Relaxed structures from a DFT study of Al(N(CH3)2)2(Me-amd) adsorbed on Al/Ni-terminated NiAl(110)

They can include metastable forms and reference structures, such as a clean host or a free molecule. Learned potentials proposed many of the starting structures, and made any amorphous part.

A slab (Al57C8H21N4Ni56), relaxed in rev-vdW-DF2 with the first 56 atoms held:
146
Lattice="14.112 0 0 -4.704 11.6418 0 0 0 25" pbc="T T F"
Ni 0 0 6
Ni 7.056 0 6
Al 4.704 0.832 6
Al 11.76 0.832 6
Ni 2.352 1.663 6
Ni 9.408 1.663 6
Al 0 2.495 6
Al 7.056 2.495 6
Ni 4.704 3.326 6
Ni 11.76 3.326 6
Al 2.352 4.158 6
Al 9.408 4.158 6
Ni 0 4.989 6
Ni 7.056 4.989 6
Al -2.352 5.821 6
Al 4.704 5.821 6
Ni 2.352 6.652 6
Ni 9.408 6.652 6
Al 0 7.484 6
Al 7.056 7.484 6
Ni -2.352 8.316 6
Ni 4.704 8.316 6
Al 2.352 9.147 6
Al 9.408 9.147 6
Ni 0 9.979 6
Ni 7.056 9.979 6
Al -2.352 10.81 6
Al 4.704 10.81 6
Ni 3.528 0 8.037
Ni 10.584 0 8.037
Al 1.176 0.832 8.037
Al 8.232 0.832 8.037
Ni 5.88 1.663 8.037
Ni 12.936 1.663 8.037
Al 3.528 2.495 8.037
Al 10.584 2.495 8.037
Ni 1.176 3.326 8.037
Ni 8.232 3.326 8.037
Al -1.176 4.158 8.037
Al 5.88 4.158 8.037
Ni 3.528 4.989 8.037
Ni 10.584 4.989 8.037
Al 1.176 5.821 8.037
Al 8.232 5.821 8.037
Ni -1.176 6.652 8.037
Ni 5.88 6.652 8.037
Al 3.528 7.484 8.037
Al 10.584 7.484 8.037
Ni 1.176 8.316 8.037
Ni 8.232 8.316 8.037
Al -1.176 9.147 8.037
Al 5.88 9.147 8.037
Ni -3.528 9.979 8.037
Ni 3.528 9.979 8.037
Al 1.176 10.81 8.037
Al 8.232 10.81 8.037
Ni 14.109 0 10.049
Ni 2.347 1.655 10.033
Ni 11.778 3.331 10.029
Al 9.425 4.165 10.04
Ni 0.005 4.987 10.042
Ni 2.352 6.65 10.026
Ni 9.406 6.655 10.035
Ni -2.366 8.308 10.023
Ni 4.704 8.32 10.032
Ni 7.05 9.982 10.046
Ni 7.048 0.005 10.098
Al 4.697 0.822 10.054
Al 11.762 0.834 10.061
Ni 9.383 1.646 10.073
Al 0.006 2.494 10.073
Al 7.056 2.481 10.066
Ni 4.745 3.325 10.094
Al 2.36 4.151 10.062
Ni 7.043 4.975 10.059
Al -2.348 5.822 10.065
Al 4.707 5.82 10.066
Al -0.005 7.486 10.059
Al 7.055 7.484 10.069
Al 9.399 9.148 10.072
Al 2.357 9.156 10.062
Ni 0.029 10 10.093
Al -2.361 10.8 10.055
Al 4.693 10.811 10.078
Ni 8.247 3.345 11.922
Ni 5.897 1.603 12
Ni 12.946 1.66 11.992
Ni 1.19 3.329 11.995
Ni 3.543 4.99 11.971
Ni 10.591 4.994 11.982
Ni -1.174 6.648 11.985
Ni 5.872 6.643 11.985
Ni 1.184 8.341 11.957
Ni 8.22 8.318 11.998
Ni -3.543 9.979 11.995
Ni 3.481 10.01 12
Ni -1.2 11.623 11.965
Ni 5.884 11.635 11.978
Al 3.538 2.469 12.133
Al 10.617 2.504 12.113
Al 8.238 5.827 12.145
Al -1.215 9.134 12.117
Al 1.177 0.831 12.199
Al -1.167 4.158 12.194
Al 1.187 5.826 12.166
Al 3.532 7.495 12.177
Al 10.579 7.484 12.194
Al 5.852 9.149 12.193
Al 8.224 10.81 12.197
Al 8.3 0.857 12.51
Al 5.891 4.14 12.466
Al 1.131 10.836 12.644
H 1.262 8.505 14.205
Al 6.367 1.922 14.262
H 9.152 3.179 14.505
N 8.209 1.268 14.563
N 5.928 3.832 14.553
N 0.734 10.494 14.61
H 4.188 5.058 14.716
H 3.863 3.313 14.812
H 7.863 4.703 14.78
H -0.365 8.647 14.89
C 0.656 9.064 14.94
H 10.207 1.846 15.027
H 3.041 10.867 14.972
C 9.179 2.249 15.089
C 4.576 4.099 15.104
H 6.507 5.804 15.105
C 6.86 4.764 15.224
H 4.722 11.34 15.306
C 8.375 0.033 15.362
N 5.433 0.966 15.635
C 0.378 11.312 15.606
H 1.078 8.857 15.938
H 8.967 2.48 16.15
H 4.603 4.159 16.205
H 6.937 4.545 16.305
H 8.119 0.211 16.424
H -1.062 9.936 16.428
C -0.428 10.764 16.761
C 5.294 1.663 16.918
H 5.916 2.567 16.898
H 4.259 1.978 17.136
H -1.072 11.541 17.187
H 0.218 10.384 17.57
H 5.652 1.044 17.755

A slab (Al57C8H21N4Ni56), relaxed in rev-vdW-DF2 with the first 56 atoms held:
146
Lattice="14.112 0 0 -4.704 11.6418 0 0 0 25" pbc="T T F"
Ni 0 0 6
Ni 7.056 0 6
Al 4.704 0.832 6
Al 11.76 0.832 6
Ni 2.352 1.663 6
Ni 9.408 1.663 6
Al 0 2.495 6
Al 7.056 2.495 6
Ni 4.704 3.326 6
Ni 11.76 3.326 6
Al 2.352 4.158 6
Al 9.408 4.158 6
Ni 0 4.989 6
Ni 7.056 4.989 6
Al -2.352 5.821 6
Al 4.704 5.821 6
Ni 2.352 6.652 6
Ni 9.408 6.652 6
Al 0 7.484 6
Al 7.056 7.484 6
Ni -2.352 8.316 6
Ni 4.704 8.316 6
Al 2.352 9.147 6
Al 9.408 9.147 6
Ni 0 9.979 6
Ni 7.056 9.979 6
Al -2.352 10.81 6
Al 4.704 10.81 6
Ni 3.528 0 8.037
Ni 10.584 0 8.037
Al 1.176 0.832 8.037
Al 8.232 0.832 8.037
Ni 5.88 1.663 8.037
Ni 12.936 1.663 8.037
Al 3.528 2.495 8.037
Al 10.584 2.495 8.037
Ni 1.176 3.326 8.037
Ni 8.232 3.326 8.037
Al -1.176 4.158 8.037
Al 5.88 4.158 8.037
Ni 3.528 4.989 8.037
Ni 10.584 4.989 8.037
Al 1.176 5.821 8.037
Al 8.232 5.821 8.037
Ni -1.176 6.652 8.037
Ni 5.88 6.652 8.037
Al 3.528 7.484 8.037
Al 10.584 7.484 8.037
Ni 1.176 8.316 8.037
Ni 8.232 8.316 8.037
Al -1.176 9.147 8.037
Al 5.88 9.147 8.037
Ni -3.528 9.979 8.037
Ni 3.528 9.979 8.037
Al 1.176 10.81 8.037
Al 8.232 10.81 8.037
Ni 7.061 0.002 10.034
Ni 2.353 1.659 10.027
Ni 9.409 1.673 10.039
Al -0.012 2.489 10.048
Ni 4.701 3.325 10.033
Ni 11.748 3.323 10.028
Ni 7.053 4.993 10.042
Ni 9.404 6.654 10.039
Ni 7.071 9.983 10.027
Al 4.724 10.823 10.041
Ni -4.7 11.638 10.035
Al 4.707 0.823 10.069
Al 11.764 0.834 10.067
Al 7.053 2.496 10.076
Al 2.347 4.16 10.07
Al 9.4 4.161 10.068
Ni 0.013 5.01 10.085
Al 4.7 5.826 10.064
Al 11.75 5.82 10.056
Ni 2.342 6.661 10.141
Al -0.003 7.482 10.06
Al 7.057 7.491 10.058
Ni -2.342 8.327 10.052
Ni 4.676 8.309 10.085
Al 2.342 9.142 10.079
Al 9.416 9.145 10.064
Ni -0.007 9.949 10.069
Al -2.339 10.807 10.067
Ni 3.562 10.041 11.929
Ni 10.591 0.013 11.987
Ni 12.944 1.65 11.992
Ni 5.868 1.658 11.999
Ni 1.154 3.282 11.956
Ni 8.229 3.338 11.997
Ni 3.526 5.008 11.972
Ni 10.574 4.986 11.988
Ni -1.209 6.696 11.957
Ni 5.89 6.655 11.97
Ni 1.108 8.311 12.028
Ni 8.246 8.316 11.986
Ni -3.479 9.962 11.977
Ni -1.172 11.609 11.989
Al -1.21 4.138 12.125
Al 5.92 9.164 12.134
Al 1.189 0.819 12.168
Al 8.233 0.857 12.18
Al 3.521 2.491 12.175
Al 10.582 2.496 12.194
Al 5.868 4.16 12.184
Al 8.23 5.826 12.195
Al 10.58 7.476 12.163
Al 1.18 10.801 12.163
Al 8.247 10.805 12.174
Al 1.122 5.741 12.393
Al 3.566 7.536 12.406
Al -1.108 9.153 12.752
H -3.357 9.761 14.216
Al 1.468 7.733 14.271
N 0.949 5.857 14.469
H -1.075 6.557 14.518
N 3.417 7.825 14.492
H 3.21 9.956 14.467
H 2.694 4.659 14.695
N -1.357 9.397 14.75
H 4.867 9.378 14.749
H -0.882 4.819 14.848
H 4.174 5.854 14.793
C -0.427 5.814 15.011
C 3.804 9.172 14.966
H 1.181 3.856 15.124
H 5.328 7.152 15.109
C -2.676 9.969 15.06
C 1.722 4.818 15.177
C 4.269 6.858 15.218
H -2.651 11.067 15.176
N 0.643 8.621 15.731
C -0.524 9.295 15.787
H -3.12 9.51 15.957
H -0.419 6.012 16.1
H 3.664 9.255 16.059
H 1.871 5.077 16.242
H 4.031 6.828 16.297
H 2.095 7.57 16.821
H -1.466 10.868 16.927
C 1.318 8.325 17.001
C -0.893 9.951 17.099
H 1.816 9.204 17.445
H 0.626 7.904 17.748
H -1.515 9.285 17.719
H -0.001 10.209 17.678

A slab (Al57C8H21N4Ni56), relaxed in rev-vdW-DF2 with the first 56 atoms held:
146
Lattice="14.112 0 0 -4.704 11.6418 0 0 0 25" pbc="T T F"
Ni 0 0 6
Ni 7.056 0 6
Al 4.704 0.832 6
Al 11.76 0.832 6
Ni 2.352 1.663 6
Ni 9.408 1.663 6
Al 0 2.495 6
Al 7.056 2.495 6
Ni 4.704 3.326 6
Ni 11.76 3.326 6
Al 2.352 4.158 6
Al 9.408 4.158 6
Ni 0 4.989 6
Ni 7.056 4.989 6
Al -2.352 5.821 6
Al 4.704 5.821 6
Ni 2.352 6.652 6
Ni 9.408 6.652 6
Al 0 7.484 6
Al 7.056 7.484 6
Ni -2.352 8.316 6
Ni 4.704 8.316 6
Al 2.352 9.147 6
Al 9.408 9.147 6
Ni 0 9.979 6
Ni 7.056 9.979 6
Al -2.352 10.81 6
Al 4.704 10.81 6
Ni 3.528 0 8.037
Ni 10.584 0 8.037
Al 1.176 0.832 8.037
Al 8.232 0.832 8.037
Ni 5.88 1.663 8.037
Ni 12.936 1.663 8.037
Al 3.528 2.495 8.037
Al 10.584 2.495 8.037
Ni 1.176 3.326 8.037
Ni 8.232 3.326 8.037
Al -1.176 4.158 8.037
Al 5.88 4.158 8.037
Ni 3.528 4.989 8.037
Ni 10.584 4.989 8.037
Al 1.176 5.821 8.037
Al 8.232 5.821 8.037
Ni -1.176 6.652 8.037
Ni 5.88 6.652 8.037
Al 3.528 7.484 8.037
Al 10.584 7.484 8.037
Ni 1.176 8.316 8.037
Ni 8.232 8.316 8.037
Al -1.176 9.147 8.037
Al 5.88 9.147 8.037
Ni -3.528 9.979 8.037
Ni 3.528 9.979 8.037
Al 1.176 10.81 8.037
Al 8.232 10.81 8.037
Ni 7.062 0 10.042
Ni 2.358 1.659 10.04
Ni 9.405 1.663 10.039
Ni 4.705 3.329 10.04
Ni 11.76 3.326 10.029
Ni 0.004 4.988 10.036
Ni 7.05 4.985 10.033
Ni 2.349 6.653 10.046
Al 7.047 7.479 10.049
Ni 4.696 8.314 10.034
Ni 0 9.983 10.04
Al 4.713 0.836 10.067
Al 11.76 0.832 10.067
Al 0.005 2.493 10.063
Al 7.055 2.494 10.073
Al 2.353 4.157 10.074
Al 9.405 4.158 10.065
Al -2.352 5.82 10.067
Al 4.699 5.82 10.071
Ni 9.426 6.67 10.067
Al -0.001 7.487 10.063
Ni -2.376 8.307 10.075
Al 2.35 9.147 10.073
Al 9.417 9.153 10.086
Ni 7.08 9.991 10.066
Al -2.353 10.808 10.066
Al 4.706 10.808 10.064
Ni 9.393 11.622 10.074
Ni 8.222 8.309 11.949
Ni 3.547 0.011 11.983
Ni 10.599 0.002 11.978
Ni 5.884 1.665 12
Ni 12.932 1.656 11.97
Ni 1.17 3.322 11.996
Ni 8.236 3.323 11.994
Ni 3.527 4.995 11.999
Ni 10.586 4.999 11.977
Ni -1.186 6.648 11.971
Ni 5.878 6.652 11.989
Ni 1.17 8.311 11.996
Ni -3.535 9.973 12.042
Ni 3.532 9.983 11.992
Al 1.181 0.825 12.143
Al 8.222 5.815 12.136
Al 5.872 9.142 12.136
Al -1.18 9.151 12.143
Al 8.242 0.831 12.194
Al 3.531 2.506 12.182
Al 10.59 2.498 12.191
Al -1.183 4.155 12.189
Al 5.88 4.158 12.196
Al 1.168 5.818 12.19
Al 3.526 7.488 12.196
Al 1.189 10.808 12.183
Al 10.58 7.498 12.515
Al 8.245 10.801 12.518
H -1.277 11.569 14.31
N 10.503 7.693 14.533
N 8.405 10.661 14.535
Al 10.112 9.643 14.641
H -0.018 0.899 14.781
H 8.47 7.084 14.764
H -1.508 7.996 14.779
H 7.152 8.948 14.766
H 9.666 5.773 14.935
H 6.315 10.512 14.938
H 12.334 0.942 15.032
H -2.055 6.322 15.027
C 13.243 0.338 15.197
C 9.469 6.837 15.158
C -2.321 7.38 15.194
C 7.253 9.972 15.161
C -1.459 11.444 15.391
N -2.625 10.616 15.578
H 3.12 0.816 15.816
H -0.545 10.996 15.823
H 13.397 0.207 16.283
H 9.467 6.97 16.251
H -2.393 7.567 16.28
H 7.378 9.925 16.254
N 9.958 9.532 16.741
C -3.077 10.297 16.805
H 8.422 8.443 17.64
C 9.284 9.057 17.93
H 2.317 0.237 18.072
H -1.355 10.446 18.07
C -2.404 10.779 18.054
H 9.933 8.425 18.565
H 8.898 9.88 18.56
H -2.904 10.418 18.959

A slab (Al57C8H21N4Ni56), relaxed in rev-vdW-DF2 with the first 56 atoms held:
146
Lattice="14.112 0 0 -4.704 11.6418 0 0 0 25" pbc="T T F"
Ni 0 0 6
Ni 7.056 0 6
Al 4.704 0.832 6
Al 11.76 0.832 6
Ni 2.352 1.663 6
Ni 9.408 1.663 6
Al 0 2.495 6
Al 7.056 2.495 6
Ni 4.704 3.326 6
Ni 11.76 3.326 6
Al 2.352 4.158 6
Al 9.408 4.158 6
Ni 0 4.989 6
Ni 7.056 4.989 6
Al -2.352 5.821 6
Al 4.704 5.821 6
Ni 2.352 6.652 6
Ni 9.408 6.652 6
Al 0 7.484 6
Al 7.056 7.484 6
Ni -2.352 8.316 6
Ni 4.704 8.316 6
Al 2.352 9.147 6
Al 9.408 9.147 6
Ni 0 9.979 6
Ni 7.056 9.979 6
Al -2.352 10.81 6
Al 4.704 10.81 6
Ni 3.528 0 8.037
Ni 10.584 0 8.037
Al 1.176 0.832 8.037
Al 8.232 0.832 8.037
Ni 5.88 1.663 8.037
Ni 12.936 1.663 8.037
Al 3.528 2.495 8.037
Al 10.584 2.495 8.037
Ni 1.176 3.326 8.037
Ni 8.232 3.326 8.037
Al -1.176 4.158 8.037
Al 5.88 4.158 8.037
Ni 3.528 4.989 8.037
Ni 10.584 4.989 8.037
Al 1.176 5.821 8.037
Al 8.232 5.821 8.037
Ni -1.176 6.652 8.037
Ni 5.88 6.652 8.037
Al 3.528 7.484 8.037
Al 10.584 7.484 8.037
Ni 1.176 8.316 8.037
Ni 8.232 8.316 8.037
Al -1.176 9.147 8.037
Al 5.88 9.147 8.037
Ni -3.528 9.979 8.037
Ni 3.528 9.979 8.037
Al 1.176 10.81 8.037
Al 8.232 10.81 8.037
Ni 9.423 1.667 10.027
Al 7.076 2.507 10.041
Ni 4.709 3.329 10.034
Ni 11.764 3.323 10.035
Ni 0.001 4.985 10.027
Ni 7.057 4.999 10.039
Al 11.748 5.816 10.048
Ni 9.396 6.65 10.028
Ni 2.349 6.651 10.033
Ni 4.701 8.319 10.042
Ni 7.052 9.98 10.039
Ni 0.01 0.012 10.052
Al 4.694 0.826 10.079
Al 11.768 0.829 10.064
Ni 2.345 1.633 10.068
Al 0.013 2.491 10.067
Al 2.355 4.149 10.069
Al 9.412 4.16 10.067
Al 4.701 5.823 10.076
Al -0.004 7.486 10.07
Al 7.048 7.487 10.068
Ni -2.339 8.336 10.085
Al 9.398 9.146 10.056
Al 2.348 9.152 10.064
Ni -0.01 9.987 10.141
Al -2.355 10.808 10.06
Al 4.705 10.817 10.058
Ni 2.324 11.636 10.085
Ni 5.914 1.726 11.928
Ni 10.598 0.001 11.986
Ni 12.985 1.646 11.978
Ni 1.18 3.292 11.99
Ni 8.239 3.339 11.987
Ni 3.517 4.985 11.999
Ni 10.592 4.976 11.992
Ni -1.198 6.608 11.956
Ni 5.877 6.664 11.997
Ni 1.175 8.334 11.972
Ni 8.222 8.312 11.988
Ni -3.56 10.022 11.957
Ni 3.538 9.981 11.97
Ni -1.245 11.637 12.027
Al 8.273 0.848 12.134
Al 10.55 7.464 12.125
Al 3.531 2.485 12.163
Al 10.599 2.489 12.174
Al -1.163 4.145 12.169
Al 5.881 4.184 12.18
Al 1.169 5.817 12.175
Al 8.23 5.822 12.194
Al 3.516 7.486 12.184
Al 5.877 9.152 12.195
Al 8.228 10.802 12.163
Al -1.23 9.067 12.392
Al 1.215 10.863 12.406
Al 1.244 0.837 12.753
H 13.105 1.441 14.214
Al -0.885 11.06 14.27
H 5.554 1.643 14.465
N -1.4 9.183 14.469
H -3.426 9.875 14.52
N 1.065 11.155 14.492
H 7.213 1.073 14.748
H 0.35 7.991 14.691
N 0.991 1.076 14.752
H -3.225 8.138 14.85
H 1.83 9.187 14.797
C 6.15 0.863 14.965
C -2.774 9.135 15.012
C -0.329 1.645 15.061
H -1.159 7.183 15.123
H 2.979 10.49 15.109
H -0.306 2.741 15.184
C -0.621 8.146 15.175
C 1.921 10.193 15.219
N 2.992 0.302 15.732
C 1.823 0.972 15.789
H 13.336 1.179 15.954
H 6.011 0.947 16.058
H -2.766 9.331 16.101
H -0.472 8.406 16.24
H 1.684 10.164 16.299
H -0.256 10.895 16.818
H 0.867 2.529 16.941
C 3.668 0.004 17.002
C 1.449 1.617 17.105
H 4.162 0.882 17.448
H 0.833 0.941 17.721
H 2.339 1.878 17.686
H -1.727 11.218 17.746
